Relaxed structures: P4/mbm Ta3B2(110) on P42/nmc HfO2(100)

2 cells of Ta3B2(110) on 3 of HfO2(100), with [001] along [011]; the film is strained by +1.0% and −4.7% in the plane and +1.0% along its normal. The learned potential PET-MAD placed the film on the substrate, for up to three pairs of terminations. DFT then relaxed up to 6 Å on each side of the interface, with the rest of the substrate held and the rest of the film rigid, and the same atoms of each slab alone.

The interface (24 B, 33 Hf, 66 O and 36 Ta atoms), relaxed in r2SCAN+rVV10:
159
Lattice="3.5642 5.1523 0 -7.1284 5.1523 0 0 0 46.08" pbc="T T F"
O -5.347 6.063 6.898
O -1.782 6.063 6.898
O 1.782 6.063 6.898
O -1.783 3.343 6.963
O 1.781 3.343 6.963
O -1.783 8.495 6.963
Hf -0.001 2.046 7.238
Hf -3.565 7.199 7.238
Hf -0.001 7.199 7.238
Hf -5.346 4.676 8.503
Hf -1.782 4.676 8.503
Hf 1.782 4.676 8.503
O 0.001 0.693 8.75
O -3.563 5.846 8.75
O 0.001 5.846 8.75
O -3.565 3.313 8.797
O -0.001 3.313 8.797
O -3.565 8.465 8.797
O -5.348 4.135 10.563
O -1.784 4.135 10.563
O 1.78 4.135 10.563
O -1.782 1.568 10.719
Hf 0.002 2.522 10.729
O -5.346 6.72 10.719
O -1.782 6.72 10.719
Hf -3.562 7.675 10.729
Hf 0.002 7.675 10.729
O 0 1.038 12.402
O -3.564 3.615 12.402
O 0 3.614 12.402
Hf -5.346 5.152 12.402
Hf -1.782 5.152 12.402
Hf 1.782 5.152 12.402
O -3.564 6.191 12.402
O 0 6.191 12.402
O -3.564 8.767 12.402
O -1.782 1.538 14.184
Hf -3.564 2.576 14.184
Hf 0 2.576 14.184
O -5.346 4.114 14.184
O -1.782 4.114 14.184
O 1.782 4.114 14.184
O -5.346 6.69 14.184
O -1.782 6.69 14.184
Hf -3.564 7.728 14.184
O 0 1.038 15.967
O -3.564 3.615 15.967
O 0 3.614 15.967
Hf -5.346 5.152 15.967
Hf -1.782 5.152 15.967
Hf 1.782 5.152 15.967
O -3.564 6.191 15.967
O 0 6.191 15.967
O -3.564 8.767 15.967
O -1.782 1.538 17.749
Hf -3.564 2.576 17.749
Hf 0 2.576 17.749
O -5.346 4.114 17.749
O -1.782 4.114 17.749
O 1.782 4.114 17.749
O -5.346 6.69 17.749
O -1.782 6.69 17.749
Hf -3.564 7.728 17.749
O 0 1.038 19.531
O -3.564 3.615 19.531
O 0 3.614 19.531
Hf -5.346 5.152 19.531
Hf -1.782 5.152 19.531
Hf 1.782 5.152 19.531
O -3.564 6.191 19.531
O 0 6.191 19.531
O -3.564 8.767 19.531
O -5.375 6.747 21.23
Hf -3.579 7.651 21.245
Hf 0.006 7.705 21.23
O -5.231 4.167 21.274
O -1.781 4.161 21.33
O -1.769 6.698 21.343
O -1.722 1.544 21.358
Hf -0.015 2.677 21.439
O 1.621 4.148 21.412
O -3.415 8.876 22.886
O -3.683 3.542 23.013
Hf 2.046 5.2 23.134
O 0.115 5.958 23.09
O -3.623 6.247 23.093
O 0.26 1.118 23.227
Hf -5.263 4.995 23.172
Hf -1.788 5.077 23.257
O -0.684 3.376 23.436
O 1.728 3.685 24.389
Hf 0.272 7.468 24.586
Hf -3.549 7.771 24.654
O -1.655 6.737 24.765
O -2.685 4.279 25.042
O -1.604 1.305 25.053
Hf 0.306 2.364 25.103
O -2.309 9.376 25.097
O -4.993 6.552 25.384
Ta -1.447 6.697 26.942
Ta -3.122 4.117 26.964
Ta -2.36 9.274 27.193
Ta 1.351 6.609 27.259
Ta -4.224 6.7 27.365
Ta -0.48 4.112 27.525
Ta 2.154 4.088 28.244
Ta 0.338 1.531 28.291
B -2.328 5.422 28.728
B -0.529 7.961 28.712
Ta -1.949 3.189 29.681
B 0.472 3.388 29.721
Ta -4.481 5.009 29.663
Ta -0.155 5.782 29.68
B 2.235 5.948 29.7
B -5.077 7.394 29.71
Ta -2.683 7.604 29.668
B -3.3 9.963 29.694
B -2.324 5.401 30.643
B -0.541 7.973 30.632
Ta 0.357 1.522 31.282
Ta 2.146 4.104 31.282
Ta -0.536 4.107 31.891
Ta -4.092 6.676 31.886
Ta 1.243 6.682 31.892
Ta -2.305 9.252 31.888
Ta -3.204 4.105 32.541
Ta -1.422 6.681 32.541
B 1.251 2.816 33.149
B 3.034 5.392 33.149
Ta -0.91 2.44 34.108
B -1.539 4.838 34.107
Ta 0.872 5.016 34.108
Ta -5.499 5.769 34.108
B -3.088 5.948 34.108
B 0.243 7.414 34.107
Ta -3.717 8.345 34.108
B -1.306 8.525 34.108
B 1.251 2.817 35.064
B 3.033 5.393 35.064
Ta -3.204 4.106 35.663
Ta -1.422 6.682 35.663
Ta -0.544 4.116 36.311
Ta -4.081 6.671 36.313
Ta 1.238 6.692 36.311
Ta -2.299 9.247 36.313
Ta 0.359 1.528 36.989
Ta 2.141 4.104 36.989
B -2.312 5.392 37.469
B -0.53 7.968 37.469
B 0.47 3.374 38.376
B 2.252 5.95 38.376
B -5.097 7.41 38.376
B -3.315 9.986 38.376
Ta -1.937 3.205 38.57
Ta -4.472 5.004 38.572
Ta -0.155 5.781 38.57
Ta -2.69 7.58 38.572
B -2.31 5.393 39.201
B -0.528 7.97 39.201

The strained slab of P4/mbm Ta3B2(110) alone (24 B and 36 Ta atoms), relaxed in r2SCAN+rVV10:
60
Lattice="3.5642 5.1523 0 -7.1284 5.1523 0 0 0 25.6" pbc="T T F"
Ta -3.17 4.165 6.694
Ta -1.387 6.741 6.694
Ta -0.508 4.181 7.104
Ta -4.049 6.725 7.104
Ta 1.274 6.757 7.104
Ta -2.267 9.301 7.104
Ta 0.395 1.589 7.911
Ta 2.177 4.165 7.911
B -2.279 5.453 8.424
B -0.497 8.029 8.424
Ta -1.899 3.251 9.373
B 0.499 3.446 9.372
Ta -4.44 5.079 9.374
Ta -0.117 5.827 9.374
B 2.281 6.022 9.372
B -5.056 7.46 9.372
Ta -2.658 7.655 9.374
B -3.274 10.036 9.372
B -2.278 5.453 10.348
B -0.496 8.029 10.348
Ta 0.395 1.588 10.959
Ta 2.177 4.165 10.959
Ta -0.497 4.165 11.584
Ta -4.06 6.741 11.584
Ta 1.285 6.741 11.584
Ta -2.278 9.317 11.584
Ta -3.17 4.165 12.232
Ta -1.387 6.741 12.232
B 1.286 2.876 12.84
B 3.068 5.452 12.84
Ta -0.875 2.5 13.799
B -1.504 4.898 13.799
Ta 0.907 5.076 13.799
Ta -5.464 5.829 13.8
B -3.053 6.008 13.8
B 0.278 7.475 13.799
Ta -3.682 8.405 13.8
B -1.271 8.585 13.8
B 1.286 2.877 14.756
B 3.068 5.453 14.756
Ta -3.169 4.166 15.354
Ta -1.387 6.742 15.354
Ta -0.51 4.176 16.002
Ta -4.047 6.731 16.004
Ta 1.273 6.752 16.002
Ta -2.265 9.307 16.004
Ta 0.394 1.588 16.68
Ta 2.176 4.164 16.68
B -2.278 5.452 17.16
B -0.495 8.028 17.16
B 0.504 3.434 18.067
B 2.287 6.01 18.067
B -5.062 7.471 18.067
B -3.28 10.047 18.067
Ta -1.902 3.265 18.261
Ta -4.438 5.064 18.264
Ta -0.12 5.841 18.261
Ta -2.655 7.64 18.264
B -2.275 5.454 18.893
B -0.493 8.03 18.893

The interface (24 B, 33 Hf, 66 O and 36 Ta atoms), relaxed in r2SCAN+rVV10:
159
Lattice="3.5642 5.1523 0 -7.1284 5.1523 0 0 0 46.08" pbc="T T F"
O -5.347 6.063 7.109
O -1.782 6.063 7.109
O 1.782 6.063 7.109
O -1.783 3.343 7.174
O 1.781 3.343 7.174
O -1.783 8.495 7.174
Hf -0.001 2.046 7.449
Hf -3.565 7.199 7.449
Hf -0.001 7.199 7.449
Hf -5.346 4.676 8.713
Hf -1.782 4.676 8.713
Hf 1.782 4.676 8.713
O 0.001 0.693 8.96
O -3.565 3.313 9.007
O -0.001 3.313 9.007
O -3.563 5.846 8.96
O 0.001 5.846 8.96
O -3.565 8.465 9.007
O -5.348 4.135 10.774
O -1.784 4.135 10.774
O 1.78 4.135 10.774
O -1.782 1.568 10.93
Hf 0.002 2.522 10.94
O -5.346 6.72 10.93
O -1.782 6.72 10.93
Hf -3.562 7.675 10.94
Hf 0.002 7.675 10.94
O 0 1.038 12.613
O -3.564 3.615 12.613
O 0 3.614 12.613
Hf -5.346 5.152 12.613
Hf -1.782 5.152 12.613
Hf 1.782 5.152 12.613
O -3.564 6.191 12.613
O 0 6.191 12.613
O -3.564 8.767 12.613
O -1.782 1.538 14.395
Hf -3.564 2.576 14.395
Hf 0 2.576 14.395
O -5.346 4.114 14.395
O -1.782 4.114 14.395
O 1.782 4.114 14.395
O -5.346 6.69 14.395
O -1.782 6.69 14.395
Hf -3.564 7.728 14.395
O 0 1.038 16.177
O -3.564 3.615 16.177
O 0 3.614 16.177
Hf -5.346 5.152 16.177
Hf -1.782 5.152 16.177
Hf 1.782 5.152 16.177
O -3.564 6.191 16.177
O 0 6.191 16.177
O -3.564 8.767 16.177
O -1.782 1.538 17.959
Hf -3.564 2.576 17.959
Hf 0 2.576 17.959
O -5.346 4.114 17.959
O -1.782 4.114 17.959
O 1.782 4.114 17.959
O -5.346 6.69 17.959
O -1.782 6.69 17.959
Hf -3.564 7.728 17.959
O 0 1.038 19.741
O -3.564 3.615 19.741
O 0 3.614 19.741
Hf -5.346 5.152 19.741
Hf -1.782 5.152 19.741
Hf 1.782 5.152 19.741
O -3.564 6.191 19.741
O 0 6.191 19.741
O -3.564 8.767 19.741
O -1.805 1.656 21.28
Hf -3.535 7.711 21.437
O -5.361 4.092 21.465
Hf 0 7.706 21.484
Hf -0.009 2.547 21.574
O -1.761 4.129 21.62
O 1.745 4.095 21.564
O -5.27 6.66 21.599
O -1.785 6.655 21.595
O -0.064 0.803 22.84
O 0.165 6.064 23.23
O -3.805 3.513 23.335
Hf -5.454 5.094 23.259
O -3.466 8.649 23.275
Hf -1.65 5.102 23.417
O -3.564 5.975 23.397
O 0.02 3.533 23.535
Hf 1.903 4.913 23.506
O -1.489 1.42 24.809
Hf 0.3 7.487 24.842
Hf -3.673 7.374 24.858
O -5.648 6.554 25.039
O -1.577 6.693 24.979
O -1.989 3.98 25.203
O 2.075 3.863 25.3
Hf -0.093 2.773 25.511
O -2.466 9.177 25.525
B -5.048 3.983 26.526
B -3.381 6.621 26.971
Ta -2.923 4.367 27.288
Ta -3.851 8.93 27.257
Ta -5.506 6.27 27.426
Ta -1.225 6.91 27.406
B -2.353 1.958 27.511
B -0.812 0.945 27.557
B -0.504 4.551 27.558
B 0.947 3.457 27.659
B -5.176 4.02 28.358
B -3.377 6.565 28.61
Ta -0.717 2.725 29.015
Ta 1.097 5.317 28.992
Ta -3.392 2.748 29.639
Ta -6.923 5.293 29.657
Ta -1.585 5.291 29.665
Ta -5.145 7.887 29.677
Ta -4.269 5.292 30.307
Ta -2.472 7.883 30.305
B -1.593 1.442 30.914
B 0.194 4.012 30.918
Ta 0.57 1.809 31.873
B -4.373 3.449 31.877
Ta -1.969 3.635 31.861
Ta 2.348 4.394 31.865
B -5.935 4.573 31.879
B -2.595 6.027 31.876
Ta -0.186 6.216 31.871
B -4.148 7.144 31.878
B -1.59 1.437 32.836
B 0.192 4.013 32.836
Ta -4.264 5.301 33.444
Ta -2.482 7.877 33.444
Ta -3.373 2.724 34.079
Ta -6.936 5.302 34.08
Ta -1.591 5.301 34.079
Ta -5.154 7.878 34.08
Ta -0.7 2.724 34.685
Ta 1.082 5.3 34.685
B -5.155 4.011 35.312
B -3.373 6.587 35.312
B -0.808 0.871 36.279
B -2.374 2 36.279
B 0.974 3.447 36.279
Ta -2.99 4.384 36.272
B -0.592 4.576 36.279
Ta -5.537 6.215 36.272
Ta -1.208 6.96 36.272
Ta -3.755 8.791 36.272
B -5.154 4.012 37.23
B -3.372 6.588 37.23
Ta -0.698 2.724 37.745
Ta 1.084 5.301 37.745
Ta -3.371 2.729 38.569
Ta -6.941 5.295 38.571
Ta -1.589 5.305 38.569
Ta -5.158 7.872 38.571
Ta -4.265 5.303 38.969
Ta -2.483 7.88 38.969

The strained slab of P4/mbm Ta3B2(110) alone (24 B and 36 Ta atoms), relaxed in r2SCAN+rVV10:
60
Lattice="3.5642 5.1523 0 -7.1284 5.1523 0 0 0 25.6" pbc="T T F"
B -5.144 3.923 6.665
B -3.362 6.499 6.665
Ta -2.988 4.313 7.333
Ta -5.519 6.11 7.333
Ta -1.206 6.889 7.333
Ta -3.737 8.686 7.333
B -0.782 0.779 7.48
B -2.379 1.915 7.48
B 1 3.355 7.48
B -0.597 4.491 7.48
B -5.145 3.923 8.431
B -3.363 6.499 8.431
Ta -0.689 2.635 8.842
Ta 1.093 5.211 8.842
Ta -3.37 2.642 9.59
Ta -6.919 5.204 9.59
Ta -1.588 5.218 9.59
Ta -5.137 7.78 9.59
Ta -4.254 5.211 10.222
Ta -2.472 7.788 10.222
B -1.58 1.347 10.82
B 0.202 3.923 10.82
Ta 0.573 1.727 11.783
B -4.363 3.361 11.802
Ta -1.952 3.544 11.783
Ta 2.355 4.303 11.783
B -5.927 4.486 11.802
B -2.581 5.937 11.802
Ta -0.17 6.12 11.783
B -4.145 7.062 11.802
B -1.58 1.347 12.756
B 0.202 3.923 12.756
Ta -4.254 5.211 13.364
Ta -2.472 7.788 13.364
Ta -3.363 2.635 14
Ta -6.926 5.212 14
Ta -1.581 5.211 14
Ta -5.144 7.788 14
Ta -0.69 2.635 14.605
Ta 1.092 5.211 14.605
B -5.145 3.921 15.232
B -3.363 6.497 15.232
B -0.798 0.781 16.199
B -2.364 1.91 16.199
B 0.984 3.357 16.199
Ta -2.98 4.294 16.192
B -0.582 4.486 16.199
Ta -5.527 6.125 16.192
Ta -1.198 6.871 16.192
Ta -3.744 8.701 16.192
B -5.144 3.923 17.15
B -3.362 6.499 17.15
Ta -0.688 2.635 17.665
Ta 1.094 5.211 17.665
Ta -3.361 2.639 18.489
Ta -6.93 5.206 18.491
Ta -1.579 5.215 18.489
Ta -5.148 7.782 18.491
Ta -4.255 5.214 18.889
Ta -2.473 7.79 18.889

The interface (24 B, 33 Hf, 66 O and 36 Ta atoms), relaxed in r2SCAN+rVV10:
159
Lattice="3.5642 5.1523 0 -7.1284 5.1523 0 0 0 46.08" pbc="T T F"
O -1.783 3.343 6.623
O 1.781 3.343 6.623
O -5.347 6.063 6.558
O -1.782 6.063 6.558
O 1.782 6.063 6.558
O -1.783 8.495 6.623
Hf -0.001 2.046 6.898
Hf -3.565 7.199 6.898
Hf -0.001 7.199 6.898
Hf -5.346 4.676 8.163
Hf -1.782 4.676 8.163
Hf 1.782 4.676 8.163
O 0.001 0.693 8.41
O -3.563 5.846 8.41
O 0.001 5.846 8.41
O -3.565 3.313 8.457
O -0.001 3.313 8.457
O -3.565 8.465 8.457
O -5.348 4.135 10.223
O -1.784 4.135 10.223
O 1.78 4.135 10.223
O -1.782 1.568 10.379
Hf 0.002 2.522 10.389
O -5.346 6.72 10.379
O -1.782 6.72 10.379
Hf -3.562 7.675 10.389
Hf 0.002 7.675 10.389
O 0 1.038 12.062
O -3.564 3.615 12.062
O 0 3.614 12.062
Hf -5.346 5.152 12.062
Hf -1.782 5.152 12.062
Hf 1.782 5.152 12.062
O -3.564 6.191 12.062
O 0 6.191 12.062
O -3.564 8.767 12.062
O -1.782 1.538 13.845
Hf -3.564 2.576 13.845
Hf 0 2.576 13.845
O -5.346 4.114 13.845
O -1.782 4.114 13.845
O 1.782 4.114 13.845
O -5.346 6.69 13.845
O -1.782 6.69 13.845
Hf -3.564 7.728 13.845
O 0 1.038 15.627
O -3.564 3.615 15.627
O 0 3.614 15.627
Hf -5.346 5.152 15.627
Hf -1.782 5.152 15.627
Hf 1.782 5.152 15.627
O -3.564 6.191 15.627
O 0 6.191 15.627
O -3.564 8.767 15.627
O -1.782 1.538 17.409
Hf -3.564 2.576 17.409
Hf 0 2.576 17.409
O -5.346 4.114 17.409
O -1.782 4.114 17.409
O 1.782 4.114 17.409
O -5.346 6.69 17.409
O -1.782 6.69 17.409
Hf -3.564 7.728 17.409
O 0 1.038 19.191
O -3.564 3.615 19.191
O 0 3.614 19.191
Hf -5.346 5.152 19.191
Hf -1.782 5.152 19.191
Hf 1.782 5.152 19.191
O -3.564 6.191 19.191
O 0 6.191 19.191
O -3.564 8.767 19.191
O -5.33 6.749 20.761
Hf -3.547 2.598 20.942
Hf -3.582 7.668 20.893
O -1.716 1.54 21.011
Hf 0.069 2.594 20.986
O 1.698 4.115 21.015
O -5.207 4.151 21.002
O -1.958 4.184 20.961
O -1.787 6.686 21.126
O -3.46 8.777 22.603
O 0.129 5.91 22.738
O -0.542 3.405 22.783
Hf -1.79 5.082 22.848
Hf 2.11 5.184 22.756
O 0.381 1.111 22.854
O -3.583 3.537 22.86
Hf -5.329 4.796 23.034
O -3.779 6.144 22.953
O 1.653 3.725 24.063
O -1.681 6.741 24.289
Hf 0.353 7.318 24.31
Hf -3.751 7.675 24.43
O -1.491 1.192 24.521
Hf 0.008 2.588 24.587
O -1.839 3.839 24.816
O -2.601 9.384 24.877
O -5.401 6.898 25.472
Ta -1.61 6.643 26.395
Ta -3.037 4.024 26.514
Ta -2.31 9.124 26.997
Ta -4.239 6.564 27.152
B -1.532 2.771 27.862
B 0.222 5.35 27.853
Ta 0.617 3.151 28.571
B -4.306 4.722 28.601
Ta 2.386 5.714 28.561
B -5.845 5.803 28.618
B -2.52 7.349 28.595
Ta -0.107 7.509 28.637
B -4.039 8.43 28.565
Ta -1.892 4.955 28.685
B -1.503 2.731 29.637
B 0.282 5.308 29.645
Ta -4.182 6.585 30.194
Ta -2.398 9.162 30.177
Ta 0.277 1.433 30.794
Ta 2.06 4.012 30.792
Ta -1.507 6.599 30.847
Ta -3.293 4.012 30.85
Ta -0.6 4.005 31.478
Ta 1.18 6.58 31.47
B -5.077 5.304 32.071
B -3.298 7.882 32.072
B -0.729 2.165 33.036
B -2.277 3.275 33.035
B 1.054 4.741 33.036
Ta -2.906 5.673 33.035
B -0.495 5.851 33.035
Ta -5.446 7.496 33.036
Ta -1.124 8.249 33.035
Ta -3.664 10.072 33.036
B -5.067 5.296 33.995
B -3.285 7.872 33.995
Ta -0.602 4.003 34.583
Ta 1.18 6.579 34.583
Ta -3.287 4.01 35.211
Ta -1.505 6.586 35.211
Ta 0.276 1.435 35.281
Ta 2.058 4.011 35.281
Ta -4.17 6.577 35.86
Ta -2.388 9.154 35.86
B -1.486 2.716 36.414
B 0.296 5.292 36.414
B -4.276 4.72 37.425
Ta -1.894 4.936 37.398
B -5.847 5.854 37.41
B -2.494 7.296 37.425
Ta -0.112 7.512 37.398
B -4.065 8.43 37.41
Ta 0.607 3.148 37.53
Ta 2.389 5.724 37.53
B -1.562 2.773 38.193
B 0.22 5.349 38.193
Ta -4.125 6.537 38.852
Ta -2.343 9.113 38.852
Ta -3.231 3.982 39.555
Ta -1.449 6.558 39.555

The strained slab of P4/mbm Ta3B2(110) alone (24 B and 36 Ta atoms), relaxed in r2SCAN+rVV10:
60
Lattice="3.5642 5.1523 0 -7.1284 5.1523 0 0 0 26.88" pbc="T T F"
Ta -3.341 4.022 6.848
Ta -1.559 6.598 6.848
Ta -4.125 6.492 7.565
Ta -2.343 9.068 7.565
B -1.553 2.732 8.282
B 0.23 5.309 8.282
Ta 0.606 3.114 8.964
B -4.291 4.69 9.014
Ta -1.889 4.894 9.043
Ta 2.388 5.691 8.964
B -5.839 5.806 9.001
B -2.509 7.266 9.014
Ta -0.107 7.47 9.043
B -4.057 8.382 9.001
B -1.511 2.697 10.06
B 0.271 5.273 10.06
Ta -4.18 6.546 10.591
Ta -2.398 9.123 10.591
Ta 0.275 1.399 11.197
Ta -3.292 3.978 11.247
Ta 2.057 3.975 11.197
Ta -1.509 6.554 11.247
Ta -0.605 3.969 11.878
Ta 1.177 6.545 11.878
B -5.081 5.27 12.477
B -3.299 7.846 12.477
B -0.731 2.129 13.438
B -2.28 3.239 13.437
B 1.051 4.705 13.438
Ta -2.909 5.638 13.438
B -0.498 5.815 13.437
Ta -5.449 7.461 13.438
Ta -1.127 8.214 13.438
Ta -3.667 10.037 13.438
B -5.07 5.261 14.398
B -3.288 7.837 14.398
Ta -0.605 3.968 14.985
Ta 1.177 6.544 14.985
Ta -3.29 3.975 15.614
Ta -1.508 6.551 15.614
Ta 0.273 1.4 15.683
Ta 2.055 3.976 15.683
Ta -4.173 6.542 16.263
Ta -2.391 9.118 16.263
B -1.489 2.68 16.816
B 0.293 5.256 16.816
B -4.279 4.685 17.827
Ta -1.897 4.901 17.801
B -5.85 5.819 17.812
B -2.497 7.261 17.827
Ta -0.115 7.477 17.801
B -4.068 8.395 17.812
Ta 0.604 3.112 17.932
Ta 2.386 5.688 17.932
B -1.565 2.738 18.596
B 0.217 5.314 18.596
Ta -4.128 6.501 19.255
Ta -2.346 9.078 19.255
Ta -3.233 3.946 19.957
Ta -1.451 6.523 19.957
